Relaxed structures: Pbam Ru5Si3(110) on Pm-3m SrTiO3(110)

1 cell of Ru5Si3(110) on 2 of SrTiO3(110), with [001] along [001]; the film is strained by −0.4% and −2.8% in the plane and +2.2% along its normal. The learned potential PET-MAD placed the film on the substrate, for up to three pairs of terminations. DFT then relaxed up to 6 Å on each side of the interface, with the rest of the substrate held and the rest of the film rigid, and the same atoms of each slab alone.

The interface (42 O, 30 Ru, 18 Si, 14 Sr and 14 Ti atoms), relaxed in r2SCAN+rVV10:
118
Lattice="3.902 0 0 0 11.0365 0 0 0 48" pbc="T T F"
O 1.954 4.438 7.421
O 1.954 9.956 7.421
O 0.002 2.602 8.327
O 0.002 8.12 8.327
Ti 1.952 3.034 8.45
Ti 1.952 8.552 8.45
Sr 0.001 0.075 8.503
Sr 0.001 5.593 8.503
O 1.952 1.203 9.74
O 1.952 6.721 9.74
O 1.95 3.964 10
O 1.95 9.482 10
Ti 1.953 0.065 11.227
O 0 5.502 11.235
Ti 1.953 5.583 11.227
O 0 11.02 11.235
Sr 0.001 2.793 11.273
Sr 0.001 8.312 11.273
O 1.951 1.38 12.62
O 1.951 4.139 12.62
O 1.951 6.898 12.62
O 1.951 9.657 12.62
Sr 0 0 13.999
O 0 2.759 13.999
Ti 1.951 2.759 13.999
Sr 0 5.518 13.999
O 0 8.277 13.999
Ti 1.951 8.277 13.999
O 1.951 1.38 15.379
O 1.951 4.139 15.379
O 1.951 6.898 15.379
O 1.951 9.657 15.379
O 0 0 16.758
Ti 1.951 0 16.758
Sr 0 2.759 16.758
O 0 5.518 16.758
Ti 1.951 5.518 16.758
Sr 0 8.277 16.758
O 1.951 1.38 18.138
O 1.951 4.139 18.138
O 1.951 6.898 18.138
O 1.951 9.657 18.138
Sr 0 0 19.517
O 0 2.759 19.517
Ti 1.951 2.759 19.517
Sr 0 5.518 19.517
O 0 8.277 19.517
Ti 1.951 8.277 19.517
O 1.951 4.191 20.844
O 1.952 9.731 20.817
O 1.951 6.953 20.947
O 1.951 1.442 20.962
Sr 3.898 2.706 22.207
O 3.901 5.503 22.233
Ti 1.952 5.559 22.237
O 0.001 0.021 22.308
Sr 0.001 8.255 22.337
Ti 1.954 10.944 22.307
O 1.952 9.473 23.459
O 1.953 4.02 23.558
O 1.95 6.745 23.75
O 1.957 1.291 23.857
Sr 3.899 5.406 24.807
Sr 3.901 0.057 25.02
Ti 1.921 2.838 24.972
O 0.013 2.726 25.064
O 0 8.135 25.123
Ti 1.951 8.28 25.219
O 1.951 10.015 25.819
O 1.954 4.493 26.2
Ru 0.001 7.5 27.148
Si 1.952 5.976 27.286
Ru 1.952 9.623 27.769
Si 1.952 1.047 27.868
Ru 1.953 3.363 28.037
Ru 0.001 5.252 28.555
Ru 0.001 0.574 28.916
Si 0.001 9.09 28.964
Ru 1.952 7.363 29.426
Si 0.002 3.035 29.602
Ru 1.952 4.596 30.406
Ru 1.952 10.128 30.371
Ru 1.952 1.846 30.557
Si 0.002 6.197 30.622
Ru 0.001 8.411 31.241
Si 0.001 0.203 31.339
Ru 1.953 6.635 32.222
Si 1.952 3.376 32.49
Ru 0.001 4.783 32.475
Si 1.951 8.968 32.571
Ru 0.001 2.099 32.833
Ru 1.952 0.244 32.892
Si 0.004 6.839 33.68
Ru 0 9.473 33.849
Ru 1.951 5.001 34.356
Si 0.001 0.705 34.825
Ru 1.952 2.219 34.917
Ru 1.953 7.742 34.916
Si 0.001 3.73 34.998
Ru 1.951 10.476 35.477
Ru 3.901 5.995 35.95
Si 0.003 8.627 36.128
Ru 1.953 4.173 36.884
Ru 0 2.29 36.982
Si 1.95 6.534 37.189
Si 1.952 0.993 37.289
Ru 0.002 10.642 37.535
Ru 1.953 8.858 37.605
Si 0.002 4.465 38.215
Ru 3.901 7.141 38.469
Ru 1.952 2.678 39.071
Ru 1.95 5.351 39.409
Si 0.001 1.36 39.462
Ru 1.953 10.838 39.514
Si 0.002 9.313 39.58
Ru 1.953 7.965 40.19
Ru 0.001 3.798 40.452
Si 0.001 6.234 40.635

The strained slab of Pbam Ru5Si3(110) alone (30 Ru and 18 Si atoms), relaxed in r2SCAN+rVV10:
48
Lattice="3.902 0 0 0 11.0365 0 0 0 25.92" pbc="T T F"
Ru 1.95 9.381 6.478
Si 1.95 0.675 6.556
Si 1.95 5.814 6.605
Ru 3.901 7.194 6.554
Ru 3.901 4.41 7.021
Ru 1.95 2.934 7.087
Ru 3.901 0.695 7.793
Si 3.901 9.227 7.826
Ru 1.95 7.535 8.455
Si 3.901 3.102 9.004
Si 3.901 6.217 8.963
Ru 1.95 4.757 9.06
Ru 1.95 10.186 9.124
Ru 1.95 1.899 9.506
Ru 3.901 8.411 10.09
Si 3.901 0.125 10.206
Ru 3.901 4.841 11.028
Ru 1.951 6.673 11.034
Si 1.95 3.471 11.36
Si 1.949 9.006 11.357
Ru 3.901 2.141 11.614
Ru 1.95 0.286 11.672
Si 0.002 6.882 12.461
Ru 3.9 9.515 12.629
Ru 1.949 5.044 13.137
Si 3.901 0.748 13.606
Ru 1.949 2.261 13.697
Ru 1.951 7.785 13.697
Si 3.901 3.773 13.779
Ru 1.949 10.519 14.257
Ru 3.899 6.038 14.731
Si 0.001 8.669 14.908
Ru 1.951 4.215 15.664
Ru 3.9 2.332 15.762
Si 1.948 6.577 15.97
Si 1.95 1.036 16.07
Ru 0 10.684 16.315
Ru 1.951 8.9 16.385
Si 0 4.508 16.996
Ru 3.899 7.184 17.249
Ru 1.95 2.72 17.852
Si 3.901 1.403 18.242
Ru 1.948 5.393 18.189
Ru 1.951 10.88 18.294
Si 0 9.356 18.36
Ru 1.951 8.007 18.97
Ru 3.901 3.84 19.233
Si 3.901 6.276 19.416

The interface (42 O, 30 Ru, 18 Si, 14 Sr and 14 Ti atoms), relaxed in r2SCAN+rVV10:
118
Lattice="3.902 0 0 0 11.0365 0 0 0 46.08" pbc="T T F"
O 1.954 4.438 6.626
O 1.954 9.956 6.626
O 0.002 2.602 7.532
O 0.002 8.12 7.532
Sr 0.001 0.075 7.708
Ti 1.952 3.034 7.654
Sr 0.001 5.593 7.708
Ti 1.952 8.552 7.654
O 1.952 1.203 8.945
O 1.952 6.721 8.945
O 1.95 3.964 9.205
O 1.95 9.482 9.205
Ti 1.953 0.065 10.432
O 0 5.502 10.44
Ti 1.953 5.583 10.432
O 0 11.02 10.44
Sr 0.001 2.793 10.478
Sr 0.001 8.312 10.478
O 1.951 1.38 11.825
O 1.951 4.139 11.825
O 1.951 6.898 11.825
O 1.951 9.657 11.825
Sr 0 0 13.204
O 0 2.759 13.204
Ti 1.951 2.759 13.204
Sr 0 5.518 13.204
O 0 8.277 13.204
Ti 1.951 8.277 13.204
O 1.951 1.38 14.584
O 1.951 4.139 14.584
O 1.951 6.898 14.584
O 1.951 9.657 14.584
O 0 0 15.963
Ti 1.951 0 15.963
Sr 0 2.759 15.963
O 0 5.518 15.963
Ti 1.951 5.518 15.963
Sr 0 8.277 15.963
O 1.951 1.38 17.343
O 1.951 4.139 17.343
O 1.951 6.898 17.343
O 1.951 9.657 17.343
Sr 0 0 18.722
O 0 2.759 18.722
Ti 1.951 2.759 18.722
Sr 0 5.518 18.722
O 0 8.277 18.722
Ti 1.951 8.277 18.722
O 1.95 4.207 20.032
O 1.95 9.712 20.054
O 1.949 1.44 20.173
O 1.951 6.944 20.175
Sr 0.002 2.738 21.367
O 3.899 0.024 21.498
Ti 1.954 5.54 21.47
O 3.901 5.488 21.508
Sr 0.006 8.27 21.528
Ti 1.957 10.978 21.497
O 1.952 3.888 22.671
O 1.943 9.537 22.746
O 1.948 6.76 22.985
O 1.95 1.237 23.061
Ti 1.956 2.796 24.131
Sr 0.002 5.612 24.188
Sr 0.004 11.028 24.219
O 3.892 8.203 24.255
Ti 1.979 8.304 24.345
O 3.901 2.619 24.491
O 1.951 4.434 25.113
O 1.952 10.054 25.293
Si 1.95 4.847 26.701
Ru 1.95 7.287 26.891
Si 1.95 9.694 26.944
Ru 0 2.713 27.044
Si 1.95 1.435 27.693
Ru 3.901 5.551 27.868
Ru 3.901 10.991 27.879
Ru 0 8.415 28.082
Ru 1.95 3.664 28.708
Si 1.95 6.369 29.15
Ru 3.901 2.003 29.667
Ru 1.95 0.214 29.834
Si 3.901 4.342 30.024
Si 3.901 9.84 30.083
Ru 1.95 8.557 30.326
Ru 3.901 6.722 30.394
Si 1.95 2.223 31.153
Ru 1.95 4.84 31.286
Ru 3.9 0.413 31.845
Si 1.95 7.124 32.29
Ru 0 3.125 32.381
Ru 3.901 8.637 32.382
Si 1.95 10.149 32.463
Ru 3.9 5.858 32.942
Ru 1.948 1.387 33.439
Si 1.951 4.026 33.614
Ru 0.002 10.621 34.404
Ru 1.949 8.771 34.462
Si 3.899 1.907 34.696
Si 3.9 7.439 34.723
Ru 3.901 4.237 35.045
Ru 1.95 6.061 35.006
Si 1.953 10.835 35.832
Ru 1.948 2.508 35.963
Ru 3.901 9.032 36.554
Ru 0 0.739 36.945
Ru 3.901 6.195 37.004
Si 1.951 7.792 37.001
Si 1.948 4.718 37.097
Ru 3.899 3.409 37.606
Si 1.949 1.683 38.22
Ru 1.95 10.195 38.218
Ru 1.948 6.502 39.017
Ru 0.001 7.992 38.983
Si 3.9 5.087 39.417
Si 3.901 10.319 39.376
Ru 1.948 3.725 39.51
Ru 3.898 1.58 39.58

The strained slab of Pbam Ru5Si3(110) alone (30 Ru and 18 Si atoms), relaxed in r2SCAN+rVV10:
48
Lattice="3.902 0 0 0 11.0365 0 0 0 26.88" pbc="T T F"
Si 1.949 4.684 6.945
Ru 1.949 7.086 7.116
Ru 3.9 2.953 7.463
Si 1.949 1.52 7.992
Si 1.948 9.505 7.961
Ru 3.9 0.054 8.104
Ru 3.9 5.548 8.198
Ru 3.9 8.313 8.531
Ru 1.949 3.706 9.119
Si 1.949 6.494 9.356
Ru 3.9 2.037 9.993
Ru 1.949 0.256 10.081
Si 3.9 4.38 10.414
Si 3.9 9.91 10.355
Ru 1.949 8.614 10.625
Ru 3.9 6.744 10.702
Si 1.95 2.262 11.483
Ru 1.949 4.903 11.64
Ru 3.9 0.449 12.145
Si 1.949 7.161 12.612
Ru 3.901 3.161 12.703
Ru 3.9 8.674 12.703
Si 1.949 10.186 12.784
Ru 3.9 5.895 13.263
Ru 1.947 1.423 13.76
Si 1.95 4.063 13.935
Ru 0.002 10.657 14.725
Ru 1.948 8.807 14.784
Si 3.898 1.944 15.017
Si 3.899 7.475 15.044
Ru 1.949 6.097 15.328
Ru 3.901 4.274 15.366
Si 1.952 10.871 16.154
Ru 1.947 2.545 16.285
Ru 3.9 9.068 16.875
Ru 0 0.775 17.267
Ru 3.9 6.231 17.326
Si 1.95 7.829 17.323
Si 1.948 4.755 17.418
Ru 3.898 3.446 17.927
Si 1.948 1.719 18.541
Ru 1.949 10.231 18.54
Ru 1.947 6.538 19.338
Ru 0.001 8.029 19.304
Si 3.899 5.123 19.738
Si 3.901 10.356 19.698
Ru 1.947 3.762 19.832
Ru 3.897 1.616 19.901

The interface (42 O, 30 Ru, 18 Si, 14 Sr and 14 Ti atoms), relaxed in r2SCAN+rVV10:
118
Lattice="3.902 0 0 0 11.0365 0 0 0 48" pbc="T T F"
O 1.954 4.438 7.39
O 1.954 9.956 7.39
O 0.002 2.602 8.296
O 0.002 8.12 8.296
Ti 1.952 3.034 8.419
Ti 1.952 8.552 8.419
Sr 0.001 0.075 8.472
Sr 0.001 5.593 8.472
O 1.952 1.203 9.709
O 1.952 6.721 9.709
O 1.95 3.964 9.969
O 1.95 9.482 9.969
Ti 1.953 0.065 11.196
Sr 0.001 2.793 11.242
O 0 5.502 11.204
Ti 1.953 5.583 11.196
Sr 0.001 8.312 11.242
O 0 11.02 11.204
O 1.951 1.38 12.589
O 1.951 4.139 12.589
O 1.951 6.898 12.589
O 1.951 9.657 12.589
Sr 0 0 13.969
O 0 2.759 13.969
Ti 1.951 2.759 13.969
Sr 0 5.518 13.969
O 0 8.277 13.969
Ti 1.951 8.277 13.969
O 1.951 1.38 15.348
O 1.951 4.139 15.348
O 1.951 6.898 15.348
O 1.951 9.657 15.348
O 0 0 16.728
Ti 1.951 0 16.728
Sr 0 2.759 16.728
O 0 5.518 16.728
Ti 1.951 5.518 16.728
Sr 0 8.277 16.728
O 1.951 1.38 18.107
O 1.951 4.139 18.107
O 1.951 6.898 18.107
O 1.951 9.657 18.107
Sr 0 0 19.487
O 0 2.759 19.487
Ti 1.951 2.759 19.487
Sr 0 5.518 19.487
O 0 8.277 19.487
Ti 1.951 8.277 19.487
O 1.95 4.194 20.811
O 1.951 9.682 20.81
O 1.951 1.403 20.892
O 1.951 6.946 20.941
Ti 1.953 0.022 22.197
Sr 0.004 8.236 22.204
O 0 10.98 22.204
Sr 0.001 2.748 22.273
Ti 1.951 5.468 22.283
O 3.901 5.543 22.28
O 1.951 3.991 23.462
O 1.95 9.504 23.53
O 1.951 1.215 23.655
O 1.944 6.777 23.865
Sr 0.003 11.001 24.839
O 0 2.605 24.9
Sr 0 5.454 24.971
Ti 1.978 8.387 24.977
Ti 1.954 2.725 25.076
O 3.889 8.225 25.084
O 1.951 4.302 25.975
O 1.95 10.054 26.141
Ru 1.951 0.782 27.339
Ru 1.952 3.652 27.934
Si 0 2.085 28.028
Ru 1.951 9.224 28.008
Si 0.001 5.176 28.265
Ru 1.952 6.534 28.388
Ru 0.001 10.893 28.925
Si 0.001 8.341 29.138
Ru 1.952 1.678 29.89
Ru 0.001 3.509 30.015
Si 1.952 4.884 30.238
Si 1.952 10.397 30.281
Ru 0.001 6.241 30.464
Ru 1.952 8.071 30.587
Si 0.001 1.405 31.343
Ru 0.001 9.868 31.526
Ru 1.951 3.295 32.027
Si 0.001 7.589 32.535
Ru 1.952 0.584 32.564
Si 0.001 4.59 32.645
Ru 1.952 6.084 32.564
Ru 1.952 8.893 33.132
Ru 3.902 2.328 33.629
Si 0.003 10.725 33.803
Ru 1.956 4.13 34.594
Ru 0.001 5.981 34.652
Si 1.95 1.822 34.925
Si 1.952 7.337 34.925
Ru 0.001 8.691 35.202
Ru 1.953 10.546 35.26
Si 0.005 3.866 35.956
Ru 0.001 1.288 36.218
Ru 1.952 5.777 36.695
Si 0.001 7.093 37.222
Si 0.001 10.063 37.245
Ru 1.952 3.032 37.257
Ru 1.952 8.573 37.273
Ru 1.952 0.298 37.822
Ru 3.901 4.794 38.222
Si 0.003 2.221 38.469
Ru 1.954 6.637 39.224
Ru 0.001 8.387 39.309
Si 1.95 4.267 39.5
Ru 0.001 0.111 39.73
Si 1.953 9.724 39.652
Ru 1.955 1.899 39.878
Si 0.003 5.953 40.405
Ru 0 3.546 40.696

The strained slab of Pbam Ru5Si3(110) alone (30 Ru and 18 Si atoms), relaxed in r2SCAN+rVV10:
48
Lattice="3.902 0 0 0 11.0365 0 0 0 26.88" pbc="T T F"
Ru 1.958 0.724 6.843
Si 0.007 2.084 7.282
Ru 1.958 3.637 7.36
Si 0.007 5.099 7.458
Ru 1.958 9.216 7.502
Ru 1.958 6.478 7.755
Ru 0.007 10.811 8.19
Si 0.007 8.182 8.482
Ru 1.958 1.607 9.239
Ru 0.007 3.412 9.345
Si 1.958 4.81 9.575
Si 1.958 10.329 9.67
Ru 0.007 6.129 9.815
Ru 1.958 7.983 9.963
Si 0.007 1.412 10.741
Ru 0.007 9.83 10.863
Ru 1.958 3.246 11.38
Si 0.007 7.549 11.842
Ru 1.959 0.529 11.93
Ru 1.958 6.039 11.915
Si 0.007 4.545 12.025
Ru 1.958 8.841 12.497
Ru 0.006 2.276 12.994
Si 0.009 10.673 13.168
Ru 1.962 4.078 13.959
Ru 0.007 5.928 14.017
Si 1.956 1.77 14.29
Si 1.958 7.284 14.29
Ru 0.007 8.639 14.567
Ru 1.959 10.494 14.626
Si 0.011 3.813 15.321
Ru 0.006 1.236 15.584
Ru 1.958 5.724 16.061
Ru 1.958 2.98 16.622
Si 0.007 7.041 16.587
Ru 1.958 8.52 16.638
Si 0.007 10.011 16.61
Ru 1.958 0.246 17.187
Ru 0.005 4.741 17.587
Si 0.009 2.169 17.835
Ru 1.96 6.585 18.589
Ru 0.007 8.335 18.675
Si 1.956 4.214 18.865
Si 1.959 9.671 19.017
Ru 0.007 0.058 19.095
Ru 1.961 1.847 19.243
Si 0.009 5.901 19.77
Ru 0.006 3.493 20.061
